Relaxed structures from a DFT study of a regular In-O bond near the interface of amorphous Al2O3 on amorphous InGaZnO4

They can include metastable forms and reference structures, such as a clean host or a free molecule. Learned potentials proposed many of the starting structures, and made any amorphous part.

A reaction's end (Al52FGa20HIn20O158Zn20), relaxed in r2SCAN:
272
Lattice="11 0 0 0 11 0 0 0 25.6374" pbc="T T T"
O 7.624 9.465 0.172
O 0.324 9.876 0.195
Ga 8.318 3.683 0.325
In 2.594 3.918 0.517
O 5.71 7.162 0.644
Zn 6.885 0.168 0.721
Zn 3.537 0.525 0.694
In 9.485 8.983 0.897
Ga 5.715 5.273 1.077
O 9 5.278 1.051
In 10.987 6.091 1.119
In 3.596 7.489 1.118
O 1.415 7.684 1.097
O 5.869 3.159 1.203
O 3.864 5.357 1.339
O 3.335 9.799 1.605
O 0.404 0.923 1.746
O 3.097 2.174 1.675
O 9.089 2.622 1.654
Zn 10.994 2.861 1.671
Zn 1.459 9.587 1.834
O 0.951 4.458 2.163
O 8.948 10.551 2.343
O 9.754 7.483 2.445
O 5.815 0.205 2.455
Ga 5.789 2.064 2.617
O 6.429 5.544 2.839
H 8.414 9.827 2.783
Zn 8.483 5.758 2.908
F 7.337 8.858 3.015
O 4.316 7.719 3.128
Ga 10.467 0.275 3.171
Ga 2.836 2.019 3.481
O 0.436 9.681 3.509
In 4.168 9.861 3.542
Zn 8.841 2.795 3.564
O 1.183 6.725 3.72
O 7.152 1.988 3.866
O 4.598 2.659 3.928
Ga 10.79 7.901 3.935
Zn 5.016 4.742 3.988
Ga 1.366 4.876 3.962
In 6.169 7.44 4.143
O 2.83 0.357 4.211
O 9.313 4.511 4.248
O 1.568 2.998 4.321
In 7.12 10.908 4.434
O 10.1 1.415 4.541
Zn 2.994 7.084 4.498
O 3.217 5.134 4.596
O 7.96 6.916 5.016
O 5.686 9.467 4.95
Zn 1.572 10.108 5.122
O 2.974 8.829 5.255
O 6.179 4.25 5.51
O 8.694 10.11 5.538
Ga 5.669 2.483 5.578
Zn 0.096 2.943 5.659
O 10.603 8.107 5.71
O 0.804 4.908 5.874
In 8.243 5.014 5.948
O 5.103 6.782 5.964
O 6.661 1.076 6.167
In 2.74 4.122 6.45
In 9.743 0.526 6.638
O 4.095 2.412 6.621
In 8.661 8.253 6.629
Zn 0.21 6.523 6.747
In 4.531 8.601 6.725
O 0.788 10.744 6.772
Zn 2.697 0.972 7.115
O 9.699 2.623 7.06
O 1.46 2.564 7.183
Zn 5.615 5.436 7.327
O 9.33 6.298 7.39
O 4.213 10.582 7.36
O 1.569 7.595 7.633
O 6.858 8.848 7.714
O 7.377 4.433 7.778
Ga 0.788 9.241 7.902
In 6.38 10.954 7.879
O 3.977 4.575 8.089
O 8.443 0.427 8.357
In 8.054 2.597 8.533
O 10.043 8.978 8.502
Ga 4.338 2.752 8.582
O 6.023 1.968 8.733
In 0.206 3.101 8.799
O 4.218 8.346 8.885
Zn 8.422 5.568 9.019
O 3.265 1.232 9.119
O 5.941 6.128 9.237
Ga 3.817 10.198 9.207
O 1.934 9.783 9.323
Zn 2.31 7.47 9.389
O 10.906 1.164 9.522
O 9.406 3.89 9.645
In 6.268 8.171 9.658
O 5.607 10.432 9.923
O 1.649 3.963 10.004
Zn 1.612 0.548 10.059
Ga 9.958 7.942 10.066
O 8.26 7.138 10.21
Ga 4.67 5.3 10.271
In 9.345 0.166 10.376
O 4.487 3.437 10.421
O 0.439 6.949 10.386
Zn 5.978 1.455 10.629
O 7.937 1.699 10.663
O 3.203 6.436 10.708
Ga 2.804 3.056 11.202
O 9.742 9.37 11.291
In 1.145 5.387 11.604
O 2.142 1.422 11.665
In 9.16 3.022 11.694
O 3.392 9.35 11.79
Ga 4.208 7.508 11.948
O 5.408 5.923 11.975
Zn 7.48 6.351 11.952
O 5.901 8.465 11.959
O 5.143 1.241 12.302
O 10.972 3.661 12.274
Zn 5.029 10.329 12.291
O 8.102 4.633 12.432
O 10.056 1.021 12.557
O 2.77 4.279 12.555
Ga 0.875 1.249 12.958
Ga 9.796 8.921 13.089
O 8.293 7.764 13.23
Ga 2.282 9.113 13.274
Zn 4.341 4.9 13.391
O 0.541 8.274 13.411
O 3.247 7.347 13.482
O 0.512 5.628 13.639
Ga 5.915 2.043 13.717
O 7.774 2.202 13.757
Ga 6.68 8.452 13.776
O 1.494 10.745 13.843
O 5.859 3.855 14.019
Al 0.058 3.991 14.076
Al 7.733 4.084 14.065
O 6.254 10.206 14.052
O 0.873 2.423 14.329
O 9.503 9.963 14.567
In 9.297 1.085 14.742
Al 0.632 6.991 14.65
O 9.418 3.793 14.839
O 7.459 5.589 15.052
O 3.09 9.236 15.074
O 5.721 7.609 15.216
O 4.115 5.694 15.326
Al 3.633 7.511 15.301
O 5.326 1.454 15.402
O 10.2 7.258 15.624
Al 1.914 10.446 15.58
O 1.969 6.77 15.729
Al 6.186 10.925 15.665
O 3.061 3.38 15.799
Al 5.813 5.691 15.817
O 0.671 4.248 16.02
Al 1.393 2.496 16.06
Al 2.452 5.038 16.055
Al 8.638 6.503 16.055
Al 9.816 9.002 16.052
O 7.833 0.307 16.208
O 2.241 0.977 16.292
O 8.171 8.265 16.34
Al 4.584 2.761 16.417
O 0.465 9.676 16.354
O 10.512 1.859 16.475
Al 9.796 3.559 16.658
O 5.727 4.107 16.779
O 5.527 9.748 16.791
Al 6.504 8.216 16.928
O 8.059 2.808 17.233
O 8.928 5.144 17.189
O 3.958 7.66 17.28
O 6.651 6.39 17.364
Al 7.27 4.327 17.615
O 2.738 10.163 17.721
Al 7.896 1.146 17.764
O 2.516 5.196 17.832
Al 4.191 9.304 17.848
O 4.284 1.937 17.935
O 1.536 2.571 18.038
Al 2.632 1.038 18.136
Al 0.996 9.579 18.061
Al 2.734 6.861 18.319
O 10.321 3.507 18.478
O 1.376 7.939 18.545
O 10.189 9.089 18.544
O 6.482 0.529 18.64
Al 10.88 1.78 18.624
Al 1.161 4.29 18.638
O 6.749 8.495 18.709
O 0.864 0.198 18.817
O 9.316 0.81 18.754
O 0.127 5.737 18.885
Al 7.209 6.781 19.145
Al 9.461 5.037 19.198
O 7.469 4.734 19.326
O 8.948 6.826 19.325
Al 10.702 7.432 19.262
Al 5.117 1.509 19.472
O 4.561 9.334 19.634
Al 9.486 10.296 19.648
Al 6.388 9.963 19.787
O 3.331 0.886 19.896
O 3.464 6.722 19.933
O 1.89 4.224 20.338
O 0.454 1.907 20.431
O 5.958 6.377 20.351
O 5.997 2.79 20.459
O 8 10.169 20.508
Al 0.99 0.19 20.701
Al 4.854 7.752 20.735
Al 6.169 4.612 20.79
O 2.082 9.742 20.84
O 5.571 0.342 20.877
O 9.784 4.674 20.919
Al 3.767 10.466 20.945
O 0.119 7.458 20.993
Al 2.967 5.454 21.052
O 10.46 10.358 21.075
Al 1.314 2.973 21.47
O 6.213 8.765 21.456
O 4.392 4.553 21.641
Al 6.606 1.642 21.819
Al 0.072 5.749 21.784
Al 1.685 8.151 21.754
O 3.629 8.21 22.008
O 1.835 6.253 22.145
Al 7.604 9.6 22.132
O 8.277 2.311 22.247
O 7.208 4.824 22.303
Al 8.898 4.161 22.381
O 1.019 0.467 22.519
O 2.711 2.446 22.504
O 0.436 3.937 22.628
O 3.884 10.911 22.766
Al 4.161 3.355 22.932
Al 10.636 10.225 22.859
O 7.004 0.085 23.009
O 9.079 9.046 22.973
O 5.62 2.363 23.143
O 9.789 5.892 23.054
Al 2.486 0.842 23.304
O 0.812 8.851 23.251
O 5.061 6.405 23.597
Al 4.185 7.877 23.631
Al 6.607 5.715 23.723
Al 9.295 7.418 23.709
Al 5.368 10.807 23.748
Al 8.707 1.682 23.869
O 10.014 0.496 24.18
O 9.327 3.501 24.204
O 7.614 7.122 24.208
O 5.398 9.097 24.241
Al 0.116 3.888 24.328
O 4.077 3.441 24.705
O 2.882 8.022 24.77
O 2.162 0.532 24.965
Al 5.735 2.614 25.045
Al 1.11 8.361 24.974
O 6.695 4.558 25.111
O 10.335 7.599 25.142
O 7.52 1.916 25.194
O 1.038 5.105 25.182
Al 6.585 8.192 25.203
O 5.216 0.764 25.262
O 0.577 2.545 25.368
Al 0.453 0.719 25.507

A reaction's end (Al52FGa20HIn20O158Zn20), relaxed in r2SCAN under constraints:
272
Lattice="11 0 0 0 11 0 0 0 25.6374" pbc="T T T"
O 7.637 9.512 0.123
O 0.305 9.884 0.198
Ga 8.304 3.727 0.306
In 2.58 3.94 0.514
O 5.686 7.173 0.592
Zn 6.908 0.223 0.686
Zn 3.533 0.541 0.684
In 9.468 9.029 0.938
Ga 5.697 5.3 1.077
O 8.989 5.307 1.053
In 3.6 7.523 1.097
O 1.416 7.706 1.109
O 5.82 3.204 1.179
In 10.981 6.112 1.154
O 3.841 5.386 1.337
O 9.045 2.647 1.639
O 3.335 9.822 1.617
O 0.275 0.902 1.726
O 3.035 2.182 1.665
Zn 10.963 2.852 1.664
Zn 1.455 9.624 1.835
O 0.925 4.44 2.178
O 5.839 0.272 2.394
O 9.742 7.498 2.469
O 8.72 10.408 2.539
Ga 5.791 2.115 2.592
F 7.261 8.476 2.633
H 7.916 9.265 2.716
O 6.408 5.564 2.845
Zn 8.432 5.815 2.893
Ga 10.292 0.225 3.118
O 4.34 7.733 3.112
Ga 2.833 2.038 3.473
Zn 8.849 2.886 3.542
O 0.391 9.704 3.489
In 4.228 9.9 3.533
O 1.114 6.707 3.696
O 7.139 2.108 3.857
O 4.587 2.693 3.906
Zn 5.008 4.748 3.964
Ga 1.344 4.867 3.971
Ga 10.769 7.935 3.953
O 2.862 0.378 4.199
O 9.321 4.589 4.244
Zn 2.933 7.099 4.312
In 6.077 7.452 4.326
In 7.27 10.996 4.31
O 1.576 2.999 4.358
O 10.044 1.427 4.481
O 3.209 5.159 4.569
O 5.858 9.527 4.756
O 7.918 6.948 5.079
O 2.91 8.834 5.135
Zn 1.552 10.182 5.052
Ga 5.694 2.499 5.542
O 6.157 4.293 5.535
O 8.723 10.084 5.529
Zn 0.119 2.961 5.686
O 10.642 8.12 5.744
O 0.846 4.926 5.902
In 8.271 5.034 5.968
O 6.658 1.054 6.086
O 5.014 6.845 6.103
In 2.781 4.093 6.422
In 9.752 0.558 6.535
O 4.125 2.373 6.609
Zn 0.291 6.557 6.748
In 8.687 8.259 6.658
O 0.801 10.762 6.745
In 3.899 8.355 6.925
O 9.714 2.642 7.028
Zn 2.726 0.957 7.108
O 1.487 2.551 7.192
O 4.131 10.443 7.334
Zn 5.634 5.432 7.365
O 9.418 6.306 7.415
O 1.736 7.705 7.612
In 6.336 10.846 7.719
O 7.417 4.448 7.791
O 7.021 8.836 7.829
Ga 0.804 9.31 7.917
O 3.991 4.543 8.067
O 8.426 0.424 8.203
In 8.056 2.568 8.513
Ga 4.383 2.735 8.584
O 10.096 9.032 8.597
O 6.047 1.907 8.694
In 0.228 3.065 8.814
Zn 8.518 5.524 9.036
O 4.18 8.345 9.042
O 3.299 1.194 9.127
Ga 3.848 10.236 9.245
O 5.922 6.13 9.258
O 1.933 9.782 9.364
O 10.925 1.123 9.526
O 9.418 3.817 9.649
Zn 2.248 7.596 9.566
In 6.288 8.161 9.676
O 5.663 10.413 9.846
O 1.679 3.914 10.015
Zn 1.623 0.544 10.114
Ga 9.975 7.908 10.124
In 9.333 10.975 10.074
O 8.306 7.076 10.232
Ga 4.677 5.297 10.312
O 4.517 3.433 10.406
O 0.478 6.931 10.374
Zn 6.076 1.306 10.587
O 8.028 1.546 10.614
O 3.193 6.416 10.756
Ga 2.858 3.023 11.211
O 9.756 9.368 11.302
In 1.189 5.343 11.607
O 2.171 1.407 11.703
In 9.183 2.874 11.728
O 3.39 9.361 11.812
O 5.431 5.929 11.999
Zn 7.52 6.288 11.969
Ga 4.223 7.51 11.965
O 5.901 8.483 11.957
O 5.188 1.23 12.261
O 10.961 3.672 12.262
O 8.116 4.55 12.4
Zn 5.008 10.328 12.379
O 2.816 4.251 12.554
O 10.104 1.051 12.726
Ga 0.923 1.259 13.03
Ga 9.801 8.939 13.107
O 8.307 7.752 13.216
Ga 2.293 9.118 13.308
Zn 4.355 4.902 13.416
O 0.55 8.277 13.411
O 3.262 7.355 13.499
O 0.568 5.62 13.644
Ga 5.922 2.042 13.697
O 7.778 2.185 13.76
Ga 6.697 8.438 13.768
O 1.532 10.748 13.895
O 5.871 3.849 14.02
Al 0.067 3.993 14.056
Al 7.752 4.063 14.055
O 6.256 10.193 14.058
O 0.98 2.499 14.337
O 9.497 9.937 14.601
Al 0.652 6.99 14.65
In 9.307 1.069 14.771
O 9.44 3.794 14.836
O 7.476 5.582 15.035
O 3.128 9.239 15.094
O 5.742 7.607 15.216
O 4.132 5.699 15.337
Al 3.656 7.512 15.316
O 5.322 1.449 15.383
O 10.217 7.244 15.622
Al 1.956 10.443 15.633
O 1.985 6.781 15.739
Al 6.189 10.927 15.665
O 3.079 3.401 15.829
Al 5.834 5.685 15.817
Al 8.652 6.493 16.047
Al 1.416 2.518 16.078
O 0.675 4.265 16.079
Al 2.462 5.052 16.077
Al 9.838 8.982 16.077
O 7.83 0.307 16.215
O 2.259 0.996 16.307
Al 4.599 2.76 16.416
O 8.19 8.247 16.355
O 0.486 9.666 16.364
O 10.538 1.866 16.47
Al 9.825 3.57 16.658
O 5.749 4.1 16.774
O 5.539 9.749 16.792
Al 6.518 8.215 16.929
O 8.077 2.803 17.233
O 8.933 5.141 17.189
O 3.971 7.663 17.291
O 6.655 6.388 17.362
Al 7.286 4.318 17.618
O 2.744 10.164 17.706
Al 7.9 1.147 17.769
Al 4.202 9.309 17.85
O 4.3 1.936 17.934
O 2.531 5.21 17.852
Al 2.642 1.051 18.145
O 1.546 2.578 18.058
Al 1.002 9.582 18.074
Al 2.744 6.874 18.332
O 10.323 3.508 18.489
O 10.188 9.089 18.535
O 6.488 0.529 18.646
Al 10.888 1.785 18.628
Al 1.158 4.304 18.628
O 1.383 7.946 18.561
O 6.753 8.497 18.711
O 0.873 0.203 18.822
O 9.325 0.807 18.75
O 0.121 5.746 18.872
Al 7.21 6.782 19.142
Al 9.463 5.041 19.203
O 7.474 4.734 19.328
O 8.948 6.83 19.331
Al 10.701 7.434 19.264
Al 5.122 1.509 19.474
O 4.563 9.34 19.635
Al 9.483 10.294 19.645
Al 6.389 9.964 19.79
O 3.34 0.886 19.894
O 3.465 6.737 19.949
O 1.87 4.245 20.343
O 5.957 6.382 20.345
O 0.448 1.911 20.44
O 5.998 2.796 20.454
O 8 10.174 20.51
Al 0.981 0.196 20.708
Al 4.856 7.757 20.744
Al 6.165 4.617 20.784
O 2.072 9.753 20.839
O 5.573 0.346 20.884
O 9.787 4.687 20.928
O 0.12 7.462 20.993
Al 3.762 10.463 20.95
Al 2.96 5.464 21.055
O 10.455 10.356 21.071
Al 1.3 2.99 21.471
O 6.214 8.771 21.46
O 4.383 4.553 21.626
Al 6.602 1.655 21.815
Al 0.073 5.762 21.797
Al 1.68 8.163 21.757
O 3.626 8.251 22.004
Al 7.601 9.612 22.136
O 8.27 2.329 22.243
O 1.839 6.27 22.157
O 7.201 4.84 22.298
Al 8.888 4.179 22.381
O 1.004 0.464 22.528
O 2.694 2.45 22.498
O 0.438 3.956 22.641
O 3.871 10.929 22.766
Al 4.144 3.361 22.918
Al 10.623 10.226 22.858
O 7.003 0.103 23.011
O 9.076 9.058 22.975
O 5.609 2.381 23.132
O 9.789 5.911 23.066
Al 2.47 0.85 23.309
O 0.794 8.85 23.256
O 5.046 6.427 23.548
Al 4.176 7.9 23.625
Al 6.592 5.742 23.708
Al 9.292 7.435 23.728
Al 5.358 10.831 23.741
Al 8.69 1.696 23.863
O 9.995 0.51 24.178
O 9.314 3.52 24.201
O 7.602 7.145 24.197
O 5.386 9.121 24.237
Al 0.102 3.91 24.337
O 4.055 3.466 24.689
O 2.868 8.041 24.762
O 2.137 0.541 24.971
Al 5.713 2.641 25.028
Al 1.09 8.367 24.982
O 6.686 4.586 25.098
O 5.193 0.796 25.244
O 7.5 1.941 25.184
O 1.017 5.125 25.203
O 10.313 7.619 25.174
Al 6.587 8.226 25.191
O 0.559 2.558 25.369
Al 0.419 0.729 25.494

A reaction's end (Al52FGa20HIn20O158Zn20), relaxed in r2SCAN:
272
Lattice="11 0 0 0 11 0 0 0 25.6374" pbc="T T T"
O 7.603 9.504 0.091
Ga 8.332 3.749 0.312
O 0.212 9.911 0.262
In 2.562 3.941 0.49
Zn 6.955 0.218 0.7
Zn 3.524 0.526 0.684
O 5.804 7.296 0.725
Ga 5.672 5.137 1.105
O 8.962 5.335 1.082
In 10.948 6.121 1.147
In 3.499 7.539 1.124
O 1.361 7.724 1.141
O 5.777 3.152 1.167
O 3.854 5.438 1.206
In 9.294 8.987 1.16
O 3.071 2.2 1.645
O 9.1 2.664 1.609
H 6.257 7.607 1.564
O 3.305 9.807 1.619
Zn 0.008 2.886 1.668
O 0.402 0.96 1.753
Zn 1.415 9.679 1.843
O 0.965 4.479 2.167
O 5.801 0.226 2.348
O 8.762 10.611 2.453
Ga 5.778 2.061 2.588
O 9.79 7.45 2.56
F 7.239 8.152 2.574
O 6.388 5.474 2.82
Zn 8.429 5.866 2.951
Ga 10.34 0.297 3.09
O 4.359 7.712 3.081
Ga 2.844 2.03 3.45
Zn 8.83 2.884 3.514
O 0.38 9.73 3.512
In 4.237 9.885 3.524
O 1.187 6.722 3.741
O 7.165 2.031 3.792
O 4.606 2.657 3.909
Zn 5.067 4.709 4.038
Ga 1.379 4.876 3.971
Ga 10.839 7.944 3.999
O 2.872 0.369 4.171
O 9.337 4.562 4.242
In 7.353 10.864 4.15
O 1.603 3.003 4.337
In 6.13 7.463 4.317
Zn 3.011 7.075 4.352
O 10.088 1.464 4.489
O 3.253 5.129 4.563
O 5.88 9.509 4.725
O 7.937 6.875 5.104
O 2.941 8.833 5.131
Zn 1.577 10.188 5.051
Ga 5.733 2.408 5.525
O 8.767 10.027 5.484
O 6.215 4.204 5.557
Zn 0.129 2.946 5.66
O 10.694 8.106 5.792
O 0.873 4.903 5.896
O 6.719 0.963 6.002
In 8.324 4.97 5.995
O 5.026 6.816 6.072
In 2.805 4.04 6.397
In 9.732 0.55 6.478
O 4.154 2.318 6.596
In 8.717 8.222 6.647
O 0.806 10.755 6.738
Zn 0.331 6.52 6.768
In 3.916 8.325 6.926
O 9.719 2.642 7.025
Zn 2.734 0.929 7.106
O 1.498 2.521 7.173
O 4.153 10.419 7.318
Zn 5.66 5.406 7.355
O 9.46 6.274 7.43
O 1.767 7.685 7.616
In 6.362 10.812 7.66
O 7.435 4.441 7.819
O 7.045 8.803 7.806
Ga 0.813 9.287 7.887
O 4.015 4.51 8.033
O 8.446 0.406 8.169
In 8.076 2.55 8.514
Ga 4.414 2.711 8.563
O 10.113 9.022 8.608
O 6.072 1.873 8.659
In 0.243 3.042 8.796
Zn 8.553 5.507 9.05
O 4.199 8.332 9.04
O 3.322 1.174 9.125
O 5.921 6.123 9.249
Ga 3.874 10.225 9.225
O 1.95 9.766 9.34
O 10.945 1.12 9.557
Zn 2.26 7.6 9.572
O 9.441 3.796 9.654
In 6.307 8.15 9.662
O 5.696 10.387 9.817
O 1.69 3.899 10.001
In 9.355 10.938 10.023
Zn 1.645 0.514 10.117
Ga 9.989 7.894 10.131
O 8.318 7.063 10.235
Ga 4.69 5.287 10.311
O 4.536 3.423 10.384
O 0.492 6.921 10.38
Zn 6.107 1.261 10.559
O 8.053 1.513 10.595
O 3.204 6.406 10.754
Ga 2.878 3.007 11.185
O 9.759 9.36 11.3
In 1.201 5.322 11.596
O 2.183 1.399 11.699
In 9.193 2.852 11.717
O 3.392 9.358 11.805
O 5.439 5.923 11.999
Zn 7.527 6.277 11.967
Ga 4.228 7.503 11.96
O 5.902 8.479 11.957
O 5.21 1.218 12.235
O 10.963 3.668 12.26
O 8.122 4.534 12.394
Zn 5.01 10.321 12.372
O 2.832 4.232 12.534
O 10.109 1.053 12.742
Ga 0.93 1.269 13.022
Ga 9.799 8.94 13.104
O 8.309 7.744 13.22
Ga 2.293 9.118 13.3
Zn 4.356 4.893 13.41
O 0.55 8.28 13.409
O 3.263 7.359 13.494
O 0.588 5.614 13.641
Ga 5.926 2.034 13.679
O 7.78 2.18 13.762
Ga 6.696 8.435 13.762
O 1.532 10.751 13.885
O 5.869 3.84 14.014
Al 0.062 3.994 14.05
Al 7.75 4.056 14.05
O 6.255 10.189 14.057
O 0.975 2.502 14.338
Al 0.653 6.99 14.642
O 9.488 9.933 14.601
In 9.311 1.066 14.771
O 9.438 3.804 14.838
O 7.47 5.578 15.034
O 3.123 9.242 15.092
O 5.739 7.607 15.216
O 4.126 5.7 15.331
Al 3.651 7.514 15.31
O 5.315 1.448 15.368
O 10.216 7.243 15.613
Al 1.948 10.447 15.62
O 1.981 6.786 15.74
Al 6.186 10.93 15.659
O 3.071 3.404 15.823
Al 5.827 5.687 15.813
Al 8.653 6.492 16.036
Al 1.409 2.523 16.077
O 0.668 4.269 16.085
Al 2.455 5.055 16.073
Al 9.833 8.979 16.075
O 7.826 0.314 16.214
O 2.247 0.998 16.303
Al 4.597 2.763 16.398
O 8.186 8.241 16.359
O 0.481 9.67 16.358
O 10.531 1.873 16.477
Al 9.822 3.579 16.659
O 5.742 4.102 16.768
O 5.536 9.754 16.791
Al 6.51 8.214 16.924
O 8.072 2.817 17.238
O 8.929 5.152 17.194
O 3.963 7.669 17.288
O 6.639 6.386 17.367
Al 7.275 4.333 17.617
O 2.737 10.172 17.709
Al 7.895 1.159 17.763
O 2.522 5.214 17.848
Al 4.194 9.315 17.842
O 4.293 1.942 17.919
Al 2.634 1.059 18.135
O 1.54 2.582 18.056
Al 0.994 9.589 18.067
Al 2.733 6.88 18.324
O 10.319 3.519 18.494
O 10.179 9.097 18.527
O 6.48 0.548 18.642
Al 10.881 1.791 18.625
Al 1.157 4.308 18.632
O 1.373 7.955 18.561
O 9.316 0.818 18.749
O 6.73 8.501 18.71
O 0.862 0.203 18.826
O 0.122 5.752 18.9
Al 7.198 6.789 19.143
Al 9.456 5.052 19.203
O 7.457 4.748 19.333
O 8.938 6.841 19.324
Al 10.692 7.445 19.266
Al 5.111 1.531 19.46
O 4.544 9.357 19.635
Al 9.477 10.302 19.637
Al 6.374 9.979 19.778
O 3.327 0.912 19.883
O 3.46 6.738 19.936
O 1.889 4.238 20.341
O 0.439 1.917 20.437
O 5.951 6.401 20.365
O 5.963 2.823 20.46
O 7.987 10.178 20.491
Al 0.966 0.2 20.711
Al 4.835 7.777 20.733
Al 6.154 4.638 20.793
O 5.56 0.367 20.87
O 9.752 4.715 20.936
O 2.074 9.76 20.862
Al 3.751 10.505 20.933
O 0.096 7.488 20.998
Al 2.943 5.483 21.06
O 10.439 10.362 21.071
Al 1.291 2.996 21.469
O 6.188 8.793 21.461
O 4.379 4.618 21.691
Al 6.592 1.667 21.806
Al 0.043 5.785 21.8
Al 1.648 8.173 21.779
O 3.604 8.184 22.023
Al 7.591 9.625 22.118
O 8.251 2.351 22.244
O 1.805 6.275 22.153
O 7.171 4.852 22.325
Al 8.871 4.199 22.393
O 0.987 0.471 22.525
O 2.681 2.456 22.503
O 0.414 3.962 22.627
O 3.85 10.939 22.747
Al 4.132 3.362 22.922
Al 10.593 10.248 22.866
O 6.99 0.114 22.992
O 9.053 9.076 22.97
O 5.591 2.369 23.127
O 9.786 5.94 23.085
Al 2.448 0.85 23.313
O 0.744 8.856 23.284
Al 6.583 5.741 23.744
Al 4.109 7.927 23.663
Al 5.341 10.861 23.718
O 5.062 6.508 23.826
Al 9.299 7.471 23.755
Al 8.68 1.71 23.863
O 9.986 0.537 24.167
O 9.303 3.539 24.203
O 7.599 7.151 24.162
O 5.33 9.155 24.218
Al 0.096 3.917 24.326
O 4.058 3.463 24.687
O 2.804 8.089 24.797
O 2.119 0.514 24.971
Al 5.694 2.591 25.025
Al 0.997 8.423 25.041
O 6.693 4.604 25.142
Al 6.574 8.261 25.067
O 5.177 0.789 25.233
O 7.49 1.947 25.184
O 0.998 5.137 25.193
O 10.241 7.659 25.246
O 0.57 2.565 25.35
Al 0.406 0.729 25.515
